Relaxed point defects in Pb8Zr5Ti3O24 (Pm)

Each is one defect in a periodic cell, named by the atoms that it adds and removes. Nearby atoms may have rearranged, and its site needn't be the most stable one. Unless it was free, the lattice is the bulk crystal's, which may come from another functional.

One interstitial F atom (FO48Pb16Ti6Zr10, charge -1), loosely relaxed in r2SCAN:
81
Lattice="8.1863 -8.0968 -0.0082 -8.1863 -8.0968 0.0082 -8.0481 0 -8.4191" pbc="T T T"
Pb -8.091 -14.211 -8.373
Pb -8.116 -10.105 -8.373
Pb -8.131 -2.087 -8.401
Pb -3.918 -10.293 -8.257
Pb -7.993 -6.097 -8.341
Pb -3.949 -6.001 -8.251
Pb -12.078 -10.169 -8.24
Pb -12.12 -6.018 -8.129
O -11.967 -8.126 -6.756
O -3.783 -8.091 -6.813
O -1.745 -6.074 -6.841
O -3.801 -12.128 -6.685
O -9.896 -10.146 -6.681
O -1.681 -10.126 -6.679
O -9.903 -6.074 -6.679
O -3.804 -4.061 -6.748
O -5.731 -2.094 -6.662
O -5.708 -14.1 -6.563
O -5.729 -10.222 -6.649
O -5.695 -6.009 -6.608
O -7.777 -12.177 -6.506
O -7.863 -8.139 -6.531
O 0.315 -8.032 -6.528
O -7.768 -4.036 -6.535
Zr -5.865 -8.155 -6.427
Zr -14.061 -8.116 -6.371
Zr -1.768 -8.095 -6.358
Ti -5.914 -4.018 -6.388
Zr -9.927 -12.171 -6.343
Ti -5.911 -12.158 -6.3
Zr -9.94 -8.101 -6.332
Zr -9.931 -4.061 -6.32
O -5.697 -4.017 -4.568
O -5.732 -12.168 -4.502
O -5.653 -8.103 -4.424
O 2.511 -8.046 -4.399
O -1.874 -7.894 -4.357
O -1.838 -4.251 -4.354
O -1.709 -12.196 -4.346
O -9.952 -8.04 -4.341
Pb -4.253 -6.045 -4.33
Pb -4.15 -14.207 -4.018
Pb -4.081 -10.075 -3.957
Pb 0.439 -6.119 -4.01
Pb -4.085 -2.112 -3.988
Pb 0.305 -10.177 -3.924
Pb -7.869 -10.11 -3.907
Pb -7.951 -6.107 -3.911
O 0.419 -8.217 -2.561
O 0.416 -12.125 -2.482
O 2.298 -10.114 -2.451
O -7.774 -8.121 -2.492
O -5.836 -6.061 -2.45
O 0.406 -3.918 -2.501
O -5.904 -10.135 -2.445
O -1.574 -10.067 -2.383
O 2.313 -6.046 -2.422
O -1.595 -2.099 -2.375
O -1.542 -14.175 -2.268
O -3.906 -12.103 -2.319
O -3.933 -8.408 -2.257
O 4.281 -8.106 -2.306
O -3.948 -3.779 -2.332
Zr -1.863 -12.112 -2.207
Zr -10.06 -8.153 -2.196
Zr -1.862 -7.957 -2.219
F -3.114 -6.087 -2.167
O -0.828 -6.078 -2.154
Zr -1.854 -4.218 -2.23
Ti -5.952 -12.13 -2.081
Ti 2.25 -8.166 -2.122
Ti -5.865 -8.099 -2.09
Ti -5.881 -4.097 -2.068
O 2.3 -12.178 -0.304
O -5.958 -8.058 -0.294
O 2.175 -8.101 -0.316
O 2.238 -4.058 -0.302
O -1.613 -12.091 -0.2
O 6.625 -8.159 -0.22
O -1.595 -8.095 -0.217
O -1.661 -4.052 -0.205

One interstitial F atom (FO48Pb16Ti6Zr10, charge +1), loosely relaxed in r2SCAN:
81
Lattice="8.1863 -8.0968 -0.0082 -8.1863 -8.0968 0.0082 -8.0481 0 -8.4191" pbc="T T T"
Pb -8.094 -1.945 -8.363
Pb -8.019 -10.231 -8.338
Pb -12.176 -6.027 -8.297
Pb -3.931 -6.008 -8.274
Pb -12.035 -10.207 -8.159
Pb -3.909 -10.205 -8.199
Pb -8.047 -6.083 -8.247
O -1.918 -6.077 -7.043
O -5.899 -14.075 -6.888
O -9.986 -10.146 -6.765
O -1.802 -10.115 -6.81
O -3.773 -8.089 -6.79
O -3.828 -12.314 -6.653
O -5.79 -5.989 -6.704
O -3.772 -4.05 -6.737
O -7.769 -11.927 -6.624
O 0.309 -8.304 -6.644
O -7.839 -8.24 -6.647
O -11.98 -7.87 -6.631
O -5.58 -10.246 -6.485
O -7.734 -3.881 -6.526
O -5.563 -2.018 -6.455
Ti -5.929 -12.216 -6.364
Zr -9.942 -8.102 -6.384
Zr -5.848 -8.127 -6.44
Zr -14.088 -8.023 -6.401
Zr -1.735 -8.04 -6.366
O -9.584 -6.054 -6.445
Zr -9.972 -4.047 -6.375
Ti -5.897 -4.014 -6.395
Zr -9.858 -12.235 -6.34
F -0.419 -5.98 -5.253
O -5.925 -12.539 -4.557
O -5.647 -4.11 -4.565
O -1.685 -11.918 -4.382
O -1.903 -8.36 -4.399
O -9.822 -8.253 -4.377
O -5.673 -8.03 -4.434
O 2.229 -7.575 -4.411
O -1.917 -3.77 -4.394
Pb -3.988 -2.342 -4.273
Pb 0.143 -10.175 -4.088
Pb -4.021 -9.896 -4.129
Pb -4.164 -6.084 -4.089
Pb -4.124 -14.131 -4.033
Pb -7.976 -10.089 -4.018
Pb -7.926 -6.093 -4.009
Pb 0.694 -6.058 -3.5
O -1.456 -6.056 -2.593
O 0.404 -12.179 -2.533
O -5.905 -10.089 -2.452
O 2.299 -10.131 -2.512
O -7.775 -8.03 -2.475
O 0.43 -4.115 -2.501
O -1.611 -14.156 -2.414
O -3.896 -8.108 -2.365
O 4.25 -8.097 -2.409
O 0.436 -7.96 -2.45
O -5.812 -6.053 -2.385
O -3.906 -4.027 -2.386
O -3.914 -12.029 -2.328
O -1.45 -10.067 -2.25
Zr -10.086 -8.128 -2.259
O -1.463 -2.055 -2.259
Zr -1.859 -12.096 -2.235
Zr -1.852 -8.056 -2.202
O 2.432 -5.943 -2.23
Zr -1.865 -4.068 -2.215
Ti 2.357 -8.322 -2.093
Ti -5.931 -8.09 -2.094
Ti -5.936 -4.056 -2.107
Ti -5.831 -11.955 -1.982
O 2.263 -12.034 -0.351
O 2.305 -8.306 -0.306
O -5.935 -8.13 -0.293
O 6.604 -8.102 -0.289
O -1.588 -12.129 -0.243
O -1.741 -7.859 -0.203
O -1.708 -4.221 -0.196
O 2.296 -3.83 -0.224
Pb -0.082 -14.212 -0.123

One interstitial F atom (FO48Pb16Ti6Zr10, atomic moments summing to 0.9 μB), loosely relaxed in r2SCAN:
81
Lattice="8.1863 -8.0968 -0.0082 -8.1863 -8.0968 0.0082 -8.0481 0 -8.4191" pbc="T T T"
Pb -4.022 -6.033 -8.375
Pb -8.019 -10.24 -8.317
Pb -8.064 -6.088 -8.278
Pb -12.175 -6.007 -8.253
Pb -8.08 -1.925 -8.345
Pb -12.043 -10.206 -8.175
Pb -3.876 -10.183 -8.201
O -1.97 -6.071 -7.284
O -1.781 -10.081 -6.785
O -3.766 -8.082 -6.807
O -3.783 -4.056 -6.751
O -5.807 -14.08 -6.722
O -3.801 -12.242 -6.691
O -9.965 -10.168 -6.745
O -11.964 -7.946 -6.692
O -5.801 -5.988 -6.726
O -7.842 -8.207 -6.605
O 0.324 -8.246 -6.571
O -7.768 -12.011 -6.537
O -5.608 -10.217 -6.545
Zr -5.847 -8.107 -6.454
O -9.664 -6.051 -6.517
O -7.739 -3.906 -6.515
O -5.58 -2.044 -6.491
Zr -9.894 -12.276 -6.372
Zr -9.936 -8.115 -6.383
Zr -14.055 -8.049 -6.356
Zr -1.732 -7.975 -6.369
Zr -9.944 -4.023 -6.375
Ti -5.89 -4.022 -6.401
Ti -5.899 -12.172 -6.322
F -0.905 -6.069 -5.303
O -5.63 -4.114 -4.578
O -5.756 -12.3 -4.52
O -5.65 -8.022 -4.452
O -1.694 -11.942 -4.376
O -1.916 -8.39 -4.395
O -9.858 -8.209 -4.372
O 2.408 -7.803 -4.358
O -1.923 -3.771 -4.401
Pb -3.983 -2.349 -4.261
Pb 0.144 -10.147 -4.076
Pb -4.041 -9.938 -4.137
Pb -4.134 -6.106 -4.052
Pb -4.135 -14.139 -4.005
Pb -7.978 -10.112 -4.012
Pb -7.885 -6.093 -3.99
Pb 0.616 -6.067 -3.637
O 0.425 -12.186 -2.536
O 2.321 -10.148 -2.469
O -7.763 -8.024 -2.494
O 0.427 -8.022 -2.461
O -1.539 -6.06 -2.499
O 0.412 -4.035 -2.471
O -1.57 -14.149 -2.357
O -5.885 -10.067 -2.448
O -5.802 -6.055 -2.405
O -3.903 -4.017 -2.374
O -3.893 -12.012 -2.294
O -1.433 -10.084 -2.253
Zr -10.078 -8.123 -2.255
O -3.896 -8.108 -2.349
O 4.273 -8.059 -2.327
O 2.44 -5.912 -2.269
O -1.49 -2.034 -2.285
Zr -1.861 -12.09 -2.237
Zr -1.845 -8.072 -2.202
Zr -1.852 -4.057 -2.213
Ti 2.337 -8.32 -2.127
Ti -5.918 -8.115 -2.082
Ti -5.922 -4.067 -2.089
Ti -5.871 -11.984 -2.012
O 2.261 -12.1 -0.328
O 2.284 -8.231 -0.322
O -5.95 -8.112 -0.284
O 6.67 -8.144 -0.284
Pb -0.086 -14.203 -0.163
O -1.526 -12.078 -0.242
O -1.693 -7.935 -0.201
O -1.684 -4.154 -0.194
O 2.281 -3.855 -0.247

One interstitial F atom (FO48Pb16Ti6Zr10, charge +1), loosely relaxed in HSE06:
81
Lattice="8.1863 -8.0968 -0.0082 -8.1863 -8.0968 0.0082 -8.0481 0 -8.4191" pbc="T T T"
Pb -8.122 -1.924 -8.366
Pb -8.05 -10.243 -8.332
Pb -8.087 -6.087 -8.26
Pb -12.17 -6.016 -8.263
Pb -3.902 -10.209 -8.166
Pb -3.907 -5.999 -8.236
Pb -12.041 -10.212 -8.127
O -1.897 -6.077 -6.985
O -5.868 -14.069 -6.885
O -9.973 -10.147 -6.76
O -1.78 -10.116 -6.801
O -3.771 -8.098 -6.779
O -3.809 -12.293 -6.666
O 0.307 -8.28 -6.676
O -5.769 -5.992 -6.696
O -3.764 -4.045 -6.741
O -7.772 -11.94 -6.642
O -7.843 -8.226 -6.646
O -11.983 -7.885 -6.627
O -5.591 -10.242 -6.502
Zr -5.857 -8.122 -6.454
O -9.616 -6.056 -6.481
O -7.73 -3.907 -6.535
O -5.578 -2.019 -6.466
Ti -5.938 -12.213 -6.353
Zr -9.943 -8.102 -6.385
Zr -1.736 -8.053 -6.359
Zr -14.091 -8.019 -6.4
Zr -9.963 -4.046 -6.375
Ti -5.914 -4.02 -6.395
Zr -9.858 -12.221 -6.335
F -0.35 -5.976 -5.21
O -5.907 -12.515 -4.584
O -5.649 -4.103 -4.588
O -5.668 -8.042 -4.455
O -1.661 -11.944 -4.387
O -1.89 -8.347 -4.399
O -9.808 -8.234 -4.381
O 2.216 -7.552 -4.434
O -1.913 -3.778 -4.398
Pb -4.011 -2.361 -4.267
Pb 0.144 -10.191 -4.054
Pb -4.06 -9.872 -4.123
Pb -4.198 -6.099 -4.093
Pb -4.164 -14.13 -4.04
Pb -7.972 -10.075 -3.992
Pb -7.93 -6.093 -3.971
Pb 0.693 -6.071 -3.44
O -1.453 -6.059 -2.568
O 0.412 -12.17 -2.527
O 2.305 -10.129 -2.512
O -7.765 -8.038 -2.471
O 0.44 -4.118 -2.514
O -1.602 -14.158 -2.405
O -5.901 -10.088 -2.45
O -3.896 -8.109 -2.377
O 4.247 -8.108 -2.42
O 0.444 -7.968 -2.442
O -5.814 -6.054 -2.41
O -3.9 -4.022 -2.405
O -3.916 -12.023 -2.331
O -1.463 -10.074 -2.268
Zr -10.099 -8.125 -2.272
O -1.469 -2.052 -2.277
Zr -1.869 -12.101 -2.247
Zr -1.856 -8.063 -2.207
O 2.451 -5.941 -2.248
Zr -1.861 -4.067 -2.224
Ti 2.369 -8.331 -2.078
Ti -5.932 -8.084 -2.078
Ti -5.932 -4.061 -2.102
Ti -5.821 -11.949 -1.978
O 2.276 -12.053 -0.375
O -1.604 -12.136 -0.257
O 2.314 -8.306 -0.312
O -5.935 -8.109 -0.307
O 6.584 -8.097 -0.305
O -1.732 -7.883 -0.212
O -1.699 -4.207 -0.209
O 2.304 -3.835 -0.243
Pb -0.121 -14.212 -0.115

One interstitial F atom (FO48Pb16Ti6Zr10, atomic moments summing to 0.9 μB), relaxed in HSE06:
81
Lattice="8.1863 -8.0968 -0.0082 -8.1863 -8.0968 0.0082 -8.0481 0 -8.4191" pbc="T T T"
Pb -8.147 -10.202 -8.359
Pb -8.148 -2.043 -8.352
Pb -8.056 -14.207 -8.284
Pb -3.935 -10.387 -8.344
Pb -12.111 -10.134 -8.301
Pb -3.923 -6.035 -8.258
Pb -12.131 -6.026 -8.164
Pb -7.868 -6.044 -8.108
O -9.89 -6.062 -6.865
O -1.778 -6.064 -6.876
O -3.81 -12.113 -6.683
O -11.966 -8.149 -6.704
O -3.777 -8.096 -6.738
O -7.842 -7.894 -6.69
O -5.684 -6.01 -6.701
O -7.767 -4.196 -6.702
O -3.82 -4.007 -6.707
O -5.821 -2.095 -6.673
O -5.664 -14.111 -6.605
O -7.786 -12.296 -6.574
O -5.821 -10.245 -6.649
O 0.32 -7.91 -6.596
O -9.702 -10.147 -6.475
O -1.52 -10.117 -6.489
Zr -5.825 -8.209 -6.451
Zr -14.06 -8.113 -6.36
Zr -9.948 -8.112 -6.372
Ti -5.842 -3.999 -6.389
Zr -9.951 -12.177 -6.302
Ti -5.935 -12.181 -6.29
Zr -1.766 -8.083 -6.318
Zr -9.967 -4.048 -6.338
O -5.752 -4.036 -4.611
O -5.806 -12.202 -4.525
O -5.71 -8.1 -4.46
O -1.658 -12.324 -4.376
O 2.424 -8.01 -4.406
O -9.853 -7.898 -4.38
O -1.784 -7.824 -4.33
Pb -4.282 -6.09 -4.313
O -1.777 -4.326 -4.334
Pb -4.166 -14.215 -4.011
Pb 0.304 -10.154 -3.91
Pb -7.863 -10.126 -3.9
Pb -4.073 -10.053 -3.93
Pb -8.052 -6.138 -3.947
Pb 0.405 -6.137 -3.901
Pb -4.05 -2.093 -3.931
O -1.642 -10.079 -2.504
O 0.399 -8.233 -2.497
O 0.383 -3.902 -2.465
O -1.673 -2.083 -2.507
O -3.902 -12.115 -2.376
O 0.417 -12.079 -2.431
O -5.873 -10.15 -2.446
O 2.329 -10.095 -2.447
O -7.774 -8.15 -2.449
O 4.294 -8.096 -2.383
O -5.806 -6.068 -2.424
O 2.315 -6.044 -2.422
O -3.947 -3.795 -2.354
O -3.934 -8.373 -2.301
F -2.953 -6.079 -2.342
O -1.546 -14.172 -2.223
Zr -1.864 -12.124 -2.223
Zr -10.046 -8.14 -2.192
Zr -1.846 -8.006 -2.158
Zr -1.828 -4.172 -2.197
Ti -5.943 -12.124 -2.082
Ti 2.251 -8.166 -2.11
Ti -5.887 -8.076 -2.084
Ti -5.903 -4.118 -2.081
O -0.794 -6.078 -1.732
O 2.342 -12.177 -0.335
O -5.913 -8.068 -0.308
O 2.252 -8.073 -0.333
O 2.298 -4.056 -0.337
O -1.706 -11.966 -0.204
O -1.769 -8.37 -0.198
O 6.546 -8.253 -0.221
O -1.833 -3.801 -0.203

One interstitial F atom (FO48Pb16Ti6Zr10, charge -1), loosely relaxed in HSE06:
81
Lattice="8.1863 -8.0968 -0.0082 -8.1863 -8.0968 0.0082 -8.0481 0 -8.4191" pbc="T T T"
Pb -8.118 -14.221 -8.373
Pb -8.147 -10.106 -8.372
Pb -8.017 -6.1 -8.351
Pb -8.161 -2.081 -8.398
Pb -3.917 -10.302 -8.221
Pb -12.075 -10.177 -8.203
Pb -3.943 -5.994 -8.22
Pb -12.107 -6.012 -8.107
O -3.775 -8.092 -6.797
O -1.734 -6.073 -6.831
O -3.784 -12.131 -6.688
O -5.722 -10.226 -6.654
O -9.889 -10.143 -6.675
O -1.678 -10.128 -6.677
O -11.959 -8.125 -6.747
O -9.898 -6.073 -6.678
O -3.785 -4.058 -6.748
O -5.723 -2.095 -6.665
O -5.696 -14.101 -6.575
O -7.86 -8.135 -6.552
O 0.319 -8.041 -6.553
O -5.686 -6.007 -6.612
O -7.771 -12.176 -6.515
O -7.76 -4.034 -6.544
Zr -5.863 -8.158 -6.439
Zr -14.057 -8.114 -6.378
Zr -1.763 -8.097 -6.355
Ti -5.922 -4.017 -6.384
Zr -9.92 -12.169 -6.338
Ti -5.92 -12.161 -6.293
Zr -9.931 -8.098 -6.328
Zr -9.921 -4.063 -6.312
O -5.698 -4.02 -4.594
O -5.741 -12.168 -4.525
O -5.654 -8.102 -4.448
O 2.497 -8.041 -4.417
O -1.852 -7.91 -4.361
O -1.817 -4.237 -4.358
O -1.703 -12.199 -4.348
O -9.937 -8.034 -4.345
Pb -4.278 -6.055 -4.315
Pb -4.176 -14.218 -4.013
Pb 0.43 -6.118 -3.983
Pb -4.1 -2.116 -3.976
Pb 0.301 -10.166 -3.9
Pb -7.865 -10.116 -3.882
Pb -4.098 -10.062 -3.944
Pb -7.952 -6.108 -3.888
O 0.423 -12.119 -2.476
O 2.303 -10.113 -2.456
O 0.428 -8.212 -2.546
O -7.768 -8.122 -2.483
O -5.844 -6.06 -2.456
O 0.419 -3.922 -2.489
O -5.896 -10.136 -2.444
O -1.58 -10.066 -2.38
O 2.308 -6.045 -2.43
O -3.951 -3.789 -2.351
O -1.601 -2.095 -2.374
O -1.54 -14.175 -2.269
O -3.906 -12.107 -2.33
O -3.938 -8.398 -2.28
O 4.279 -8.104 -2.329
Zr -1.871 -12.112 -2.216
Zr -10.067 -8.151 -2.207
Zr -1.873 -7.957 -2.223
F -3.112 -6.084 -2.171
O -0.861 -6.077 -2.156
Zr -1.861 -4.212 -2.235
Ti -5.946 -12.128 -2.062
Ti 2.247 -8.17 -2.112
Ti -5.867 -8.095 -2.077
Ti -5.883 -4.097 -2.058
O 2.315 -12.178 -0.322
O -5.939 -8.063 -0.309
O 2.194 -8.109 -0.33
O 2.252 -4.056 -0.312
O -1.619 -12.086 -0.208
O 6.61 -8.158 -0.231
O -1.603 -8.094 -0.224
O -1.659 -4.052 -0.212
